Relaxed structures from a DFT study of Al on Si's site next to a vacancy of Si in Si (Fd-3m)

They can include metastable forms and reference structures, such as a clean host or a free molecule. Learned potentials proposed many of the starting structures, and made any amorphous part.

A periodic cell (AlSi214, net moment 1 μB), relaxed in HSE06:
215
Lattice="16.3327 0 0 0 0 16.3327 0 -16.3327 0" pbc="T T T"
Si 0.675 -15.657 0.682
Si 6.101 -15.653 0.657
Si 11.573 -15.658 0.679
Si 3.398 -12.935 0.669
Si 8.843 -12.934 0.673
Si 14.295 -12.935 0.679
Si 0.68 -10.232 0.657
Si 6.123 -10.21 0.674
Si 11.569 -10.211 0.679
Si 3.398 -7.49 0.673
Si 8.846 -7.487 0.681
Si 14.291 -7.492 0.69
Si 0.675 -4.759 0.679
Si 6.122 -4.764 0.679
Si 11.566 -4.766 0.693
Si 14.281 -2.052 0.697
Si 3.397 -2.037 0.679
Si 8.84 -2.041 0.69
Si 4.759 -14.291 2.034
Si 10.21 -14.289 2.036
Si 15.654 -14.293 2.045
Si 2.041 -11.573 2.034
Si 7.488 -11.568 2.036
Si 12.934 -11.567 2.042
Si 15.657 -8.856 2.035
Si 4.765 -8.845 2.036
Si 10.211 -8.845 2.044
Si 2.044 -6.122 2.036
Si 7.488 -6.122 2.043
Si 4.765 -3.399 2.042
Si 2.04 -0.679 2.045
Si 7.476 -0.676 2.035
Si 12.935 -6.123 2.054
Si 10.21 -3.398 2.054
Si 15.652 -3.404 2.053
Si 12.929 -0.68 2.053
Si 8.856 -15.653 3.405
Si 14.294 -15.652 3.41
Si 3.405 -15.65 3.402
Si 0.683 -12.928 3.402
Si 6.126 -12.93 3.394
Si 11.57 -12.93 3.402
Si 3.402 -10.206 3.394
Si 8.849 -10.207 3.402
Si 14.294 -10.202 3.403
Si 0.68 -7.476 3.405
Si 6.126 -7.484 3.402
Si 11.571 -7.483 3.409
Si 3.402 -4.762 3.402
Si 8.85 -4.761 3.409
Si 14.294 -4.758 3.421
Si 0.681 -2.039 3.41
Si 6.131 -2.039 3.403
Si 11.575 -2.039 3.421
Si 2.044 -14.289 4.763
Si 7.492 -14.286 4.758
Si 12.933 -14.288 4.768
Si 4.768 -11.564 4.756
Si 10.214 -11.564 4.765
Si 15.657 -11.56 4.758
Si 2.046 -8.841 4.758
Si 7.491 -8.842 4.764
Si 12.938 -8.837 4.771
Si 4.769 -6.119 4.765
Si 10.216 -6.117 4.772
Si 15.662 -6.104 4.789
Si 2.045 -3.4 4.768
Si 7.496 -3.395 4.771
Si 12.945 -3.387 4.79
Si 4.773 -0.676 4.758
Si 10.229 -0.67 4.789
Si 15.659 -0.674 4.774
Si 0.688 -15.645 6.132
Si 6.133 -15.65 6.121
Si 3.408 -12.925 6.118
Si 8.853 -12.928 6.124
Si 14.291 -12.915 6.113
Si 0.683 -10.2 6.121
Si 6.129 -10.204 6.123
Si 11.574 -10.2 6.127
Si 3.405 -7.48 6.124
Si 8.853 -7.48 6.128
Si 14.297 -7.472 6.138
Si 6.133 -4.759 6.127
Si 11.578 -4.754 6.137
Si 3.417 -2.041 6.112
Si 8.86 -2.036 6.138
Si 11.61 -15.65 6.166
Si 0.683 -4.722 6.166
Si 14.31 -2.022 6.16
Si 4.774 -14.279 7.478
Si 10.214 -14.289 7.489
Si 15.65 -14.268 7.474
Si 2.054 -11.559 7.478
Si 7.493 -11.562 7.486
Si 12.932 -11.566 7.486
Si 4.77 -8.839 7.486
Si 10.218 -8.834 7.491
Si 15.657 -8.843 7.491
Si 2.044 -6.119 7.489
Si 7.498 -6.115 7.491
Si 12.949 -6.099 7.505
Si 4.767 -3.4 7.486
Si 10.234 -3.384 7.505
Si 2.065 -0.683 7.474
Si 7.489 -0.676 7.491
Si 15.687 -3.323 7.563
Si 13.009 -0.646 7.563
Si 3.405 -15.648 8.827
Si 0.685 -12.927 8.827
Si 6.129 -12.926 8.844
Si 11.562 -12.918 8.847
Si 3.407 -10.203 8.844
Si 8.852 -10.198 8.848
Si 14.294 -10.208 8.849
Si 6.135 -7.481 8.848
Si 3.415 -4.771 8.847
Si 6.124 -2.039 8.849
Si 8.853 -15.65 8.852
Si 14.398 -15.6 8.94
Si 0.682 -7.48 8.852
Si 11.581 -7.471 8.854
Si 8.862 -4.751 8.854
Si 14.31 -4.725 8.869
Si 11.608 -2.022 8.869
Si 0.733 -1.935 8.94
Si 1.966 -14.367 10.177
Si 7.486 -14.29 10.207
Si 12.924 -14.282 10.2
Si 4.741 -11.592 10.201
Si 10.206 -11.563 10.211
Si 15.661 -11.578 10.2
Si 2.042 -8.847 10.207
Si 7.485 -8.847 10.211
Si 12.937 -8.845 10.21
Si 4.769 -6.127 10.211
Si 10.229 -6.103 10.219
Si 15.657 -6.115 10.215
Si 2.051 -3.409 10.199
Si 7.488 -3.396 10.21
Si 12.998 -3.334 10.25
Si 4.755 -0.671 10.2
Si 10.218 -0.675 10.215
Al 16.005 -0.328 10.61
Si 3.346 -12.986 11.533
Si 14.324 -12.977 11.547
Si 3.356 -2.009 11.547
Si 6.119 -15.652 11.564
Si 11.582 -15.654 11.578
Si 8.847 -12.931 11.57
Si 0.68 -10.213 11.564
Si 6.111 -10.221 11.563
Si 11.586 -10.221 11.567
Si 3.402 -7.486 11.57
Si 8.854 -7.478 11.569
Si 14.295 -7.482 11.572
Si 0.678 -4.75 11.578
Si 6.111 -4.747 11.567
Si 11.603 -4.729 11.574
Si 8.851 -2.038 11.572
Si 14.377 -1.955 11.624
Si 15.676 -14.446 12.851
Si 4.736 -14.299 12.909
Si 10.21 -14.296 12.927
Si 2.033 -11.597 12.909
Si 7.475 -11.577 12.926
Si 12.958 -11.595 12.932
Si 4.756 -8.858 12.926
Si 10.212 -8.857 12.931
Si 15.655 -8.849 12.927
Si 2.037 -6.123 12.927
Si 7.476 -6.121 12.931
Si 12.927 -6.127 12.935
Si 4.737 -3.375 12.932
Si 10.205 -3.405 12.935
Si 1.887 -0.657 12.851
Si 7.484 -0.678 12.927
Si 15.624 -3.425 12.956
Si 12.908 -0.709 12.956
Si 3.322 -15.658 14.219
Si 0.675 -13.01 14.219
Si 8.844 -15.652 14.291
Si 14.283 -15.687 14.289
Si 6.105 -12.941 14.279
Si 11.574 -12.937 14.287
Si 3.392 -10.228 14.279
Si 8.841 -10.215 14.286
Si 14.298 -10.216 14.286
Si 0.68 -7.488 14.291
Si 6.118 -7.492 14.286
Si 11.567 -7.491 14.292
Si 3.396 -4.758 14.286
Si 8.841 -4.766 14.292
Si 14.282 -4.786 14.314
Si 11.546 -2.05 14.314
Si 0.645 -2.05 14.289
Si 6.117 -2.035 14.286
Si 2.031 -14.301 15.643
Si 7.474 -14.292 15.642
Si 4.759 -11.573 15.646
Si 10.209 -11.572 15.648
Si 15.652 -11.612 15.613
Si 2.04 -8.858 15.642
Si 7.485 -8.848 15.649
Si 4.761 -6.124 15.648
Si 4.721 -0.681 15.613
Si 12.937 -14.289 15.65
Si 12.933 -8.852 15.653
Si 10.207 -6.126 15.656
Si 15.652 -6.137 15.664
Si 2.044 -3.396 15.65
Si 7.481 -3.4 15.653
Si 12.923 -3.41 15.662
Si 10.196 -0.681 15.664
Si 15.639 -0.694 15.671

A periodic cell (AlSi214, charge -2, net moment 1 μB), relaxed in HSE06:
215
Lattice="16.3327 0 0 0 0 16.3327 0 -16.3327 0" pbc="T T T"
Si 0.623 -15.767 0.572
Si 6.082 -15.68 0.65
Si 3.374 -12.972 0.65
Si 3.288 -2.099 0.572
Si 11.57 -15.655 0.678
Si 8.831 -12.942 0.671
Si 14.289 -12.938 0.676
Si 0.678 -10.211 0.674
Si 6.113 -10.224 0.671
Si 11.564 -10.212 0.679
Si 3.4 -7.485 0.678
Si 8.843 -7.491 0.679
Si 14.289 -7.5 0.694
Si 0.682 -4.788 0.68
Si 6.117 -4.765 0.676
Si 11.555 -4.765 0.694
Si 8.844 -2.044 0.674
Si 14.267 -2.04 0.68
Si 4.749 -14.306 2.024
Si 10.2 -14.297 2.035
Si 15.653 -14.348 1.986
Si 2.035 -11.591 2.022
Si 7.479 -11.575 2.037
Si 12.931 -11.572 2.042
Si 4.758 -8.854 2.035
Si 15.65 -8.857 2.05
Si 10.207 -8.847 2.046
Si 7.483 -6.124 2.042
Si 12.925 -6.13 2.047
Si 4.707 -3.402 1.986
Si 10.197 -3.405 2.05
Si 15.642 -3.413 2.027
Si 2.014 -0.708 1.991
Si 7.464 -0.687 2.022
Si 2.038 -6.132 2.05
Si 12.923 -0.684 2.05
Si 3.379 -15.676 3.367
Si 8.833 -15.661 3.39
Si 14.288 -15.654 3.399
Si 0.667 -12.96 3.37
Si 6.114 -12.941 3.39
Si 11.564 -12.933 3.4
Si 3.394 -10.222 3.39
Si 8.843 -10.212 3.402
Si 14.29 -10.212 3.412
Si 0.679 -7.493 3.408
Si 6.121 -7.491 3.4
Si 11.569 -7.486 3.414
Si 3.4 -4.767 3.399
Si 8.843 -4.765 3.412
Si 14.29 -4.765 3.404
Si 0.67 -2.052 3.389
Si 6.094 -2.055 3.37
Si 11.562 -2.043 3.409
Si 2.036 -14.303 4.742
Si 4.751 -0.686 4.742
Si 7.482 -14.293 4.755
Si 12.931 -14.288 4.764
Si 4.761 -11.573 4.755
Si 10.21 -11.567 4.766
Si 15.656 -11.578 4.757
Si 2.042 -8.854 4.761
Si 7.487 -8.845 4.766
Si 12.936 -8.841 4.779
Si 4.766 -6.123 4.764
Si 10.214 -6.118 4.779
Si 15.652 -6.123 4.769
Si 2.038 -3.403 4.758
Si 7.476 -3.399 4.757
Si 12.931 -3.402 4.769
Si 10.2 -0.68 4.761
Si 15.652 -0.684 4.758
Si 0.68 -15.653 6.119
Si 6.119 -15.658 6.109
Si 11.566 -15.653 6.124
Si 3.397 -12.935 6.109
Si 8.845 -12.931 6.122
Si 14.291 -12.922 6.127
Si 0.677 -10.198 6.131
Si 6.123 -10.209 6.122
Si 11.571 -10.204 6.133
Si 3.401 -7.488 6.124
Si 8.851 -7.483 6.133
Si 14.297 -7.473 6.146
Si 0.681 -4.759 6.13
Si 6.133 -4.764 6.127
Si 11.582 -4.758 6.146
Si 3.401 -2.042 6.119
Si 8.857 -2.045 6.131
Si 14.295 -2.041 6.13
Si 4.764 -14.291 7.474
Si 10.212 -14.286 7.488
Si 15.654 -14.284 7.48
Si 2.043 -11.564 7.476
Si 7.49 -11.565 7.486
Si 12.939 -11.554 7.499
Si 4.769 -8.843 7.488
Si 10.219 -8.836 7.499
Si 15.666 -8.816 7.518
Si 2.045 -6.122 7.49
Si 7.5 -6.116 7.499
Si 12.954 -6.101 7.522
Si 4.771 -3.4 7.48
Si 10.239 -3.389 7.518
Si 15.662 -3.392 7.5
Si 2.043 -0.679 7.485
Si 7.49 -0.679 7.476
Si 12.933 -0.677 7.49
Si 8.85 -15.653 8.846
Si 3.408 -15.646 8.841
Si 14.295 -15.644 8.838
Si 0.683 -12.919 8.839
Si 6.126 -12.929 8.842
Si 3.402 -10.204 8.846
Si 3.41 -4.759 8.838
Si 6.136 -2.039 8.839
Si 11.575 -12.922 8.853
Si 8.853 -10.201 8.851
Si 14.298 -10.185 8.867
Si 6.132 -7.48 8.853
Si 11.584 -7.471 8.864
Si 0.68 -7.428 8.902
Si 8.869 -4.757 8.867
Si 14.319 -4.736 8.898
Si 0.691 -2.031 8.861
Si 11.626 -2.042 8.902
Si 2.044 -14.277 10.194
Si 7.49 -14.286 10.209
Si 12.933 -14.292 10.21
Si 4.769 -11.565 10.209
Si 10.22 -11.553 10.217
Si 15.655 -11.566 10.214
Si 2.044 -8.839 10.212
Si 7.502 -8.834 10.217
Si 12.958 -8.804 10.238
Si 4.763 -6.122 10.21
Si 10.251 -6.096 10.238
Si 2.066 -3.404 10.208
Si 7.489 -3.399 10.214
Si 4.778 -0.678 10.194
Si 10.216 -0.678 10.212
Si 15.651 -0.656 10.208
Si 15.71 -6.01 10.317
Si 13.045 -3.345 10.317
Si 0.715 -15.658 11.546
Si 3.397 -2.007 11.546
Si 6.123 -15.65 11.564
Si 11.574 -15.655 11.576
Si 3.404 -12.932 11.564
Si 8.853 -12.922 11.57
Si 14.299 -12.938 11.575
Si 0.68 -10.2 11.576
Si 6.133 -10.202 11.57
Si 11.587 -10.185 11.578
Si 3.4 -7.481 11.576
Si 8.87 -7.468 11.578
Si 14.318 -7.42 11.605
Si 6.117 -4.756 11.575
Si 11.635 -4.736 11.605
Si 8.855 -2.042 11.576
Si 0.696 -4.569 11.722
Si 14.485 -2.026 11.722
Si 4.705 -14.35 12.93
Si 10.208 -14.291 12.93
Si 15.657 -14.323 12.918
Si 2.037 -11.576 12.929
Si 7.478 -11.577 12.934
Si 12.937 -11.567 12.931
Si 4.764 -8.847 12.93
Si 10.241 -8.814 12.947
Si 15.661 -8.826 12.94
Si 2.04 -6.1 12.919
Si 7.488 -6.118 12.931
Si 4.732 -3.398 12.918
Si 10.228 -3.394 12.94
Si 1.842 -0.88 12.909
Si 7.479 -0.685 12.929
Si 12.954 -0.682 12.92
Si 13.054 -6.001 13.01
Al -0.001 -2.723 13.608
Si 3.279 -15.776 14.211
Si 8.845 -15.659 14.29
Si 14.294 -15.677 14.301
Si 0.672 -12.95 14.281
Si 6.092 -12.963 14.274
Si 11.57 -12.93 14.291
Si 3.396 -10.21 14.29
Si 8.855 -10.2 14.287
Si 14.296 -10.201 14.292
Si 0.676 -7.453 14.302
Si 6.125 -7.485 14.291
Si 11.627 -7.427 14.291
Si 3.378 -4.761 14.301
Si 8.854 -4.759 14.292
Si 14.49 -4.564 14.312
Si 6.105 -2.05 14.281
Si 11.601 -2.046 14.303
Si 1.847 -3.416 15.499
Si 15.638 -0.876 15.499
Si 2.015 -14.357 15.616
Si 7.463 -14.309 15.643
Si 12.934 -14.296 15.645
Si 4.746 -11.592 15.643
Si 15.653 -11.577 15.645
Si 2.034 -8.839 15.646
Si 4.759 -6.121 15.645
Si 7.478 -3.402 15.645
Si 4.698 -0.707 15.616
Si 10.216 -0.688 15.646
Si 10.2 -11.574 15.651
Si 7.48 -8.854 15.651
Si 12.928 -8.845 15.657
Si 10.21 -6.126 15.657
Si 15.618 -6.118 15.675
Si 12.936 -3.437 15.675

A periodic cell (AlSi214, charge -1, net moment 2 μB), relaxed in HSE06:
215
Lattice="16.3327 0 0 0 0 16.3327 0 -16.3327 0" pbc="T T T"
Si 0.678 -15.656 0.676
Si 6.116 -15.659 0.667
Si 11.566 -15.654 0.68
Si 3.395 -12.939 0.667
Si 8.844 -12.932 0.678
Si 14.29 -12.926 0.683
Si 0.676 -10.201 0.687
Si 6.123 -10.211 0.678
Si 11.571 -10.204 0.685
Si 3.401 -7.489 0.68
Si 8.851 -7.484 0.685
Si 14.296 -7.473 0.698
Si 0.68 -4.76 0.684
Si 6.129 -4.765 0.683
Si 11.582 -4.759 0.698
Si 3.399 -2.044 0.676
Si 8.853 -2.046 0.687
Si 14.295 -2.042 0.684
Si 4.761 -14.294 2.032
Si 10.209 -14.288 2.042
Si 15.653 -14.291 2.04
Si 2.041 -11.57 2.033
Si 7.487 -11.567 2.042
Si 12.936 -11.557 2.05
Si 4.767 -8.846 2.042
Si 10.216 -8.839 2.05
Si 2.042 -6.123 2.045
Si 7.497 -6.119 2.05
Si 4.763 -3.402 2.04
Si 2.041 -0.681 2.041
Si 7.485 -0.681 2.033
Si 12.932 -0.68 2.045
Si 15.661 -8.82 2.069
Si 12.95 -6.105 2.073
Si 10.235 -3.393 2.069
Si 15.659 -3.396 2.053
Si 3.404 -15.651 3.399
Si 8.846 -15.654 3.4
Si 14.29 -15.653 3.402
Si 0.679 -12.924 3.396
Si 6.123 -12.932 3.398
Si 11.571 -12.924 3.405
Si 3.401 -10.209 3.4
Si 8.851 -10.204 3.404
Si 14.296 -10.191 3.416
Si 6.131 -7.483 3.405
Si 11.58 -7.475 3.414
Si 3.402 -4.765 3.402
Si 8.864 -4.759 3.416
Si 14.314 -4.74 3.447
Si 0.686 -2.036 3.415
Si 6.131 -2.043 3.396
Si 0.682 -7.438 3.451
Si 11.617 -2.04 3.451
Si 2.042 -14.281 4.752
Si 7.486 -14.289 4.764
Si 12.931 -14.29 4.764
Si 4.766 -11.568 4.764
Si 10.216 -11.557 4.77
Si 15.653 -11.566 4.766
Si 2.042 -8.844 4.765
Si 7.497 -8.839 4.77
Si 12.95 -8.816 4.784
Si 4.765 -6.124 4.764
Si 10.239 -6.105 4.784
Si 2.051 -3.4 4.775
Si 7.489 -3.402 4.766
Si 4.774 -0.68 4.752
Si 10.211 -0.68 4.765
Si 15.655 -0.671 4.775
Si 15.696 -6.028 4.86
Si 13.027 -3.359 4.86
Si 6.122 -15.653 6.121
Si 11.569 -15.653 6.123
Si 0.695 -15.65 6.107
Si 3.401 -12.933 6.121
Si 8.849 -12.926 6.123
Si 14.294 -12.932 6.127
Si 0.68 -10.204 6.128
Si 6.129 -10.205 6.123
Si 11.582 -10.191 6.13
Si 3.402 -7.486 6.123
Si 8.864 -7.473 6.13
Si 14.314 -7.442 6.148
Si 6.122 -4.761 6.127
Si 11.613 -4.74 6.148
Si 3.405 -2.027 6.107
Si 8.85 -2.042 6.128
Si 0.692 -4.615 6.274
Si 14.44 -2.03 6.274
Si 1.894 -0.828 7.449
Si 4.712 -14.343 7.484
Si 10.206 -14.291 7.487
Si 15.646 -14.309 7.48
Si 2.037 -11.575 7.485
Si 7.478 -11.577 7.488
Si 12.932 -11.566 7.486
Si 4.763 -8.849 7.486
Si 10.235 -8.82 7.495
Si 15.659 -8.836 7.493
Si 2.051 -6.114 7.489
Si 7.489 -6.122 7.486
Si 13.026 -6.028 7.529
Si 4.745 -3.408 7.48
Si 10.219 -3.396 7.493
Si 7.479 -0.685 7.485
Si 12.941 -0.671 7.489
Al 0.151 -2.571 8.317
Si 3.302 -15.753 8.795
Si 8.842 -15.656 8.845
Si 6.095 -12.96 8.834
Si 0.672 -12.944 8.839
Si 11.562 -12.924 8.846
Si 3.399 -10.213 8.845
Si 8.853 -10.201 8.843
Si 14.295 -10.204 8.847
Si 6.131 -7.493 8.846
Si 11.617 -7.438 8.848
Si 8.85 -4.76 8.847
Si 6.11 -2.05 8.839
Si 14.273 -15.65 8.862
Si 0.686 -7.473 8.853
Si 3.405 -4.781 8.862
Si 14.44 -4.615 8.859
Si 11.581 -2.036 8.853
Si 1.894 -3.439 10.061
Si 15.615 -0.828 10.061
Si 2.015 -14.342 10.182
Si 7.466 -14.305 10.202
Si 12.919 -14.281 10.209
Si 4.75 -11.589 10.202
Si 10.199 -11.57 10.208
Si 15.651 -11.575 10.203
Si 7.485 -8.855 10.208
Si 2.041 -8.847 10.207
Si 12.932 -8.844 10.209
Si 4.774 -6.136 10.209
Si 10.211 -6.123 10.209
Si 15.655 -6.114 10.218
Si 7.479 -3.404 10.203
Si 12.941 -3.4 10.218
Si 4.712 -0.707 10.182
Si 10.207 -0.681 10.207
Si 0.628 -15.753 11.468
Si 6.09 -15.676 11.546
Si 3.379 -12.965 11.546
Si 3.302 -2.094 11.468
Si 11.565 -15.651 11.57
Si 8.833 -12.939 11.562
Si 14.287 -12.933 11.568
Si 0.678 -10.213 11.565
Si 6.116 -10.222 11.562
Si 11.566 -10.209 11.568
Si 3.404 -7.49 11.57
Si 8.846 -7.489 11.568
Si 14.29 -7.486 11.568
Si 0.695 -4.781 11.572
Si 6.122 -4.768 11.568
Si 11.569 -4.765 11.568
Si 8.842 -2.044 11.565
Si 14.273 -2.027 11.572
Si 4.75 -14.304 12.917
Si 10.198 -14.294 12.927
Si 15.65 -14.343 12.879
Si 2.035 -11.589 12.916
Si 7.48 -11.575 12.927
Si 12.93 -11.568 12.932
Si 4.761 -8.857 12.927
Si 10.209 -8.846 12.934
Si 15.653 -8.849 12.93
Si 2.042 -6.136 12.94
Si 7.486 -6.125 12.932
Si 12.931 -6.124 12.931
Si 4.712 -3.405 12.879
Si 10.206 -3.402 12.93
Si 15.646 -3.408 12.912
Si 2.015 -0.707 12.879
Si 7.466 -0.687 12.916
Si 12.919 -0.68 12.94
Si 3.379 -15.676 14.257
Si 8.833 -15.659 14.283
Si 14.287 -15.653 14.288
Si 0.667 -12.96 14.262
Si 6.114 -12.94 14.281
Si 11.564 -12.932 14.29
Si 3.395 -10.222 14.283
Si 8.844 -10.211 14.29
Si 14.29 -10.205 14.296
Si 0.679 -7.493 14.297
Si 6.123 -7.491 14.29
Si 11.571 -7.483 14.297
Si 3.401 -4.768 14.288
Si 8.849 -4.765 14.296
Si 14.294 -4.761 14.289
Si 6.095 -2.055 14.262
Si 0.672 -2.05 14.277
Si 11.562 -2.043 14.297
Si 2.035 -14.305 15.632
Si 7.48 -14.294 15.646
Si 4.761 -11.575 15.646
Si 15.654 -11.577 15.644
Si 2.037 -3.404 15.646
Si 7.478 -3.4 15.644
Si 4.75 -0.687 15.632
Si 15.651 -0.685 15.646
Si 12.93 -14.289 15.653
Si 10.208 -11.567 15.654
Si 2.041 -8.855 15.652
Si 7.487 -8.847 15.654
Si 12.936 -8.839 15.664
Si 4.766 -6.125 15.653
Si 10.216 -6.119 15.664
Si 15.653 -6.122 15.655
Si 12.932 -3.402 15.655
Si 10.199 -0.681 15.652

A periodic cell (AlSi214, charge +1), relaxed in HSE06:
215
Lattice="16.3327 0 0 0 0 16.3327 0 -16.3327 0" pbc="T T T"
Si 0.679 -15.654 0.687
Si 11.578 -15.658 0.675
Si 6.112 -15.649 0.669
Si 3.404 -12.928 0.68
Si 8.846 -12.932 0.68
Si 14.296 -12.934 0.681
Si 0.684 -10.221 0.669
Si 6.125 -10.208 0.682
Si 11.569 -10.209 0.681
Si 3.401 -7.487 0.68
Si 8.847 -7.486 0.682
Si 14.291 -7.49 0.689
Si 0.675 -4.755 0.675
Si 6.124 -4.764 0.681
Si 11.567 -4.765 0.688
Si 3.399 -2.037 0.682
Si 8.843 -2.042 0.689
Si 14.284 -2.049 0.69
Si 4.761 -14.291 2.04
Si 10.211 -14.289 2.038
Si 15.652 -14.292 2.047
Si 2.041 -11.572 2.04
Si 7.486 -11.569 2.043
Si 12.93 -11.567 2.043
Si 15.654 -8.853 2.037
Si 4.764 -8.846 2.043
Si 10.209 -8.846 2.044
Si 2.044 -6.121 2.038
Si 7.487 -6.124 2.044
Si 12.932 -6.123 2.049
Si 4.765 -3.402 2.043
Si 10.21 -3.401 2.049
Si 15.653 -3.402 2.048
Si 2.041 -0.68 2.047
Si 7.48 -0.679 2.037
Si 12.931 -0.68 2.048
Si 3.404 -15.651 3.403
Si 8.847 -15.653 3.404
Si 14.291 -15.652 3.408
Si 0.681 -12.928 3.403
Si 6.123 -12.932 3.403
Si 11.568 -12.93 3.403
Si 3.401 -10.21 3.403
Si 8.847 -10.208 3.404
Si 14.291 -10.201 3.4
Si 0.68 -7.486 3.404
Si 6.125 -7.486 3.404
Si 11.569 -7.484 3.406
Si 3.402 -4.765 3.403
Si 8.849 -4.764 3.406
Si 14.292 -4.76 3.412
Si 0.681 -2.041 3.408
Si 6.132 -2.042 3.4
Si 11.573 -2.04 3.412
Si 2.039 -14.294 4.764
Si 7.481 -14.289 4.768
Si 12.929 -14.29 4.765
Si 4.763 -11.57 4.765
Si 10.208 -11.567 4.765
Si 15.653 -11.559 4.754
Si 2.044 -8.852 4.768
Si 7.487 -8.846 4.766
Si 12.932 -8.84 4.767
Si 4.766 -6.125 4.765
Si 10.212 -6.121 4.769
Si 15.657 -6.117 4.773
Si 2.043 -3.404 4.765
Si 7.492 -3.401 4.767
Si 12.939 -3.393 4.78
Si 4.774 -0.68 4.755
Si 10.216 -0.676 4.773
Si 15.653 -0.679 4.769
Si 0.681 -15.651 6.127
Si 6.118 -15.658 6.135
Si 11.585 -15.651 6.142
Si 3.397 -12.935 6.128
Si 8.846 -12.93 6.125
Si 14.286 -12.908 6.105
Si 0.675 -10.214 6.135
Si 6.124 -10.209 6.126
Si 11.567 -10.202 6.125
Si 3.402 -7.487 6.125
Si 8.849 -7.484 6.126
Si 14.292 -7.478 6.13
Si 6.131 -4.765 6.125
Si 11.574 -4.759 6.131
Si 0.681 -4.748 6.142
Si 3.424 -2.047 6.105
Si 8.855 -2.04 6.13
Si 14.302 -2.03 6.147
Si 4.753 -14.282 7.5
Si 10.208 -14.29 7.486
Si 15.637 -14.271 7.457
Si 2.05 -11.58 7.5
Si 7.486 -11.567 7.487
Si 12.926 -11.564 7.483
Si 4.765 -8.847 7.487
Si 10.21 -8.84 7.489
Si 15.653 -8.842 7.488
Si 2.043 -6.125 7.486
Si 7.492 -6.123 7.489
Si 12.939 -6.11 7.496
Si 4.769 -3.406 7.483
Si 10.222 -3.393 7.496
Si 15.672 -3.368 7.522
Si 2.062 -0.696 7.457
Si 7.491 -0.68 7.488
Si 12.965 -0.66 7.522
Si 8.851 -15.652 8.849
Si 11.548 -12.908 8.843
Si 8.843 -10.201 8.848
Si 14.284 -10.2 8.841
Si 0.681 -7.482 8.849
Si 6.132 -7.49 8.848
Si 11.573 -7.478 8.85
Si 3.424 -4.785 8.843
Si 8.855 -4.76 8.85
Si 6.133 -2.048 8.841
Si 3.385 -15.689 8.856
Si 14.313 -15.577 8.87
Si 0.644 -12.948 8.856
Si 6.125 -12.934 8.853
Si 3.399 -10.208 8.853
Si 14.302 -4.743 8.859
Si 0.755 -2.019 8.871
Si 11.59 -2.03 8.859
Si 2.02 -14.312 10.205
Si 7.49 -14.292 10.209
Si 12.9 -14.271 10.194
Si 4.747 -11.586 10.201
Si 10.197 -11.559 10.21
Si 15.648 -11.554 10.206
Si 7.48 -8.853 10.211
Si 2.041 -8.842 10.209
Si 12.931 -8.842 10.21
Si 4.774 -6.135 10.21
Si 10.216 -6.117 10.214
Si 15.653 -6.121 10.21
Si 2.062 -3.433 10.194
Si 7.491 -3.402 10.21
Si 12.965 -3.368 10.229
Si 4.779 -0.684 10.206
Si 10.212 -0.679 10.21
Al 15.784 -0.548 10.343
Si 14.3 -12.949 11.534
Si 3.384 -2.033 11.534
Si 6.13 -15.654 11.569
Si 11.57 -15.651 11.571
Si 3.372 -12.961 11.586
Si 8.846 -12.928 11.571
Si 0.679 -10.202 11.569
Si 6.112 -10.221 11.574
Si 11.578 -10.215 11.565
Si 3.404 -7.486 11.571
Si 8.847 -7.486 11.57
Si 14.291 -7.482 11.571
Si 0.681 -4.762 11.571
Si 6.118 -4.755 11.565
Si 11.585 -4.748 11.571
Si 8.851 -2.041 11.571
Si 14.313 -2.02 11.645
Si 4.77 -14.294 12.928
Si 10.207 -14.294 12.929
Si 15.651 -14.316 12.907
Si 2.038 -11.562 12.928
Si 7.483 -11.572 12.931
Si 12.944 -11.58 12.94
Si 10.211 -8.852 12.934
Si 4.761 -8.849 12.931
Si 15.652 -8.842 12.93
Si 2.039 -6.126 12.929
Si 7.481 -6.121 12.934
Si 12.929 -6.125 12.933
Si 4.753 -3.389 12.94
Si 10.208 -3.404 12.933
Si 2.018 -0.683 12.909
Si 7.49 -0.68 12.93
Si 15.637 -3.433 12.952
Si 12.899 -0.696 12.952
Si 8.846 -15.651 14.294
Si 14.3 -15.689 14.274
Si 3.371 -15.636 14.261
Si 0.696 -12.962 14.26
Si 6.123 -12.928 14.294
Si 11.571 -12.935 14.287
Si 3.404 -10.21 14.294
Si 8.846 -10.21 14.291
Si 14.296 -10.208 14.288
Si 0.681 -7.486 14.294
Si 6.123 -7.487 14.291
Si 11.568 -7.487 14.292
Si 3.397 -4.762 14.287
Si 8.845 -4.765 14.292
Si 14.286 -4.785 14.314
Si 0.644 -2.033 14.275
Si 6.124 -2.037 14.288
Si 11.548 -2.047 14.314
Si 12.944 -14.283 15.642
Si 15.645 -11.587 15.636
Si 2.05 -3.389 15.643
Si 4.746 -0.688 15.636
Si 2.038 -14.294 15.66
Si 7.483 -14.291 15.651
Si 4.764 -11.569 15.654
Si 10.208 -11.57 15.652
Si 2.041 -8.849 15.651
Si 7.486 -8.847 15.654
Si 12.93 -8.847 15.655
Si 4.763 -6.124 15.652
Si 10.208 -6.125 15.656
Si 15.653 -6.135 15.664
Si 7.486 -3.402 15.655
Si 12.926 -3.406 15.659
Si 10.197 -0.68 15.664
Si 15.648 -0.684 15.669
